Relaxed structures from a DFT study of the gas-phase ligand exchange Rh(C2H4)2(acac) + AlH3 → RhH(C2H4)2 + AlH2(acac); acac: acetylacetonate

They can include metastable forms and fragments. Learned potentials proposed many of the starting structures.

A free molecule (9 C, 15 H, 2 O and 1 Rh atoms, singlet), relaxed in ωB97X-D3(BJ):
27
pbc="F F F"
Rh -0.535 -0.585 -0.709
C 0.203 -2.03 -2.051
H 1.294 -1.942 -2.021
H -0.245 -1.955 -3.046
C -0.477 -2.668 -1.009
H -1.467 -3.103 -1.173
H 0.081 -3.081 -0.162
C -1.918 0.054 -2.162
H -1.781 -0.441 -3.128
H -1.852 1.146 -2.182
C -2.599 -0.587 -1.123
H -3.006 -1.594 -1.26
H -3.068 0.002 -0.328
C -0.546 3.113 1.551
H -1.535 2.989 2.019
H 0.148 3.557 2.276
H -0.673 3.797 0.698
C -0.074 1.771 1.038
O -0.853 1.224 0.194
C 1.142 1.247 1.512
H 1.691 1.846 2.238
C 1.714 0.018 1.133
C 3.034 -0.396 1.743
H 3.767 -0.553 0.937
H 2.903 -1.36 2.257
H 3.425 0.346 2.452
O 1.229 -0.815 0.305

The products' complex (1 Al, 9 C, 18 H, 2 O and 1 Rh atoms, singlet), relaxed in ωB97X-D3(BJ):
31
pbc="F F F"
Rh 0.144 1.301 -1.059
C 2.07 1.851 -0.361
H 2.449 2.73 -0.891
H 2.754 0.995 -0.375
C 1.136 1.997 0.691
H 1.094 1.247 1.49
H 0.79 2.992 0.988
C -0.512 0.63 -2.997
H -0.822 -0.422 -3.069
H -1.215 1.323 -3.47
C 0.88 0.919 -2.993
H 1.595 0.088 -2.986
H 1.252 1.829 -3.476
C 1.74 -2.08 0.356
H 2.176 -2.4 1.311
H 1.732 -2.923 -0.352
H 2.361 -1.288 -0.088
C 0.341 -1.561 0.51
O -0.224 -1.185 -0.591
C -0.28 -1.508 1.757
H 0.272 -1.859 2.628
C -1.607 -1.063 1.934
C -2.247 -1.09 3.293
H -2.486 -0.056 3.586
H -3.199 -1.639 3.23
H -1.601 -1.547 4.053
O -2.335 -0.624 0.986
Al -1.782 -0.171 -0.725
H -1.392 1.461 -0.287
H -0.136 2.724 -1.439
H -2.952 -0.671 -1.655

An intermediate (1 Al, 9 C, 18 H, 2 O and 1 Rh atoms, singlet), relaxed in ωB97X-D3(BJ):
31
pbc="F F F"
Rh -0.784 1.265 -0.314
C 0.502 3.049 -0.645
H -0.008 3.701 -1.36
H 1.471 2.652 -0.956
C 0.118 3.006 0.678
H 0.773 2.564 1.434
H -0.678 3.659 1.043
C -2.617 2.202 -0.259
H -2.53 3.285 -0.414
H -3.358 1.732 -0.916
C -2.363 1.652 1.037
H -2.124 2.308 1.879
H -2.888 0.74 1.337
C 0.56 -4.092 -1.135
H 0.959 -4.76 -0.361
H -0.497 -4.338 -1.322
H 1.103 -4.258 -2.079
C 0.67 -2.637 -0.757
O 0.216 -1.829 -1.682
C 1.237 -2.271 0.436
H 1.599 -3.089 1.063
C 1.519 -0.934 0.926
C 2.395 -0.866 2.163
H 3.367 -1.348 1.969
H 2.552 0.18 2.457
H 1.917 -1.415 2.99
O 1.131 0.124 0.419
Al -0.816 -0.456 -2.003
H -1.749 -0.744 -3.246
H -1.634 -0.148 -0.46
H -0.044 1.063 -1.922

The reactants' complex (1 Al, 9 C, 18 H, 2 O and 1 Rh atoms, singlet), relaxed in ωB97X-D3(BJ):
31
pbc="F F F"
Rh -0.453 -0.547 -1.021
C 0.476 -1.611 -2.569
H 1.546 -1.388 -2.507
H 0.039 -1.478 -3.561
C -0.109 -2.503 -1.644
H -1.023 -3.046 -1.905
H 0.514 -2.994 -0.89
C -2.461 -0.624 -1.576
H -3.045 -0.127 -0.794
H -2.802 -1.633 -1.829
C -1.749 0.144 -2.519
H -1.754 1.236 -2.447
H -1.557 -0.249 -3.52
C -0.594 3.057 1.495
H -0.89 2.872 2.539
H 0.267 3.743 1.505
H -1.426 3.513 0.945
C -0.197 1.755 0.848
O -0.729 1.438 -0.227
C 0.767 0.919 1.556
H 1.158 1.386 2.467
C 1.768 0.149 0.827
C 3.13 0.01 1.455
H 3.019 -0.353 2.489
H 3.625 0.993 1.495
H 3.742 -0.693 0.876
O 1.549 -0.426 -0.252
Al -0.533 -0.677 2.175
H -1.724 0.048 2.959
H -0.976 -1.211 0.683
H 0.421 -1.702 2.947
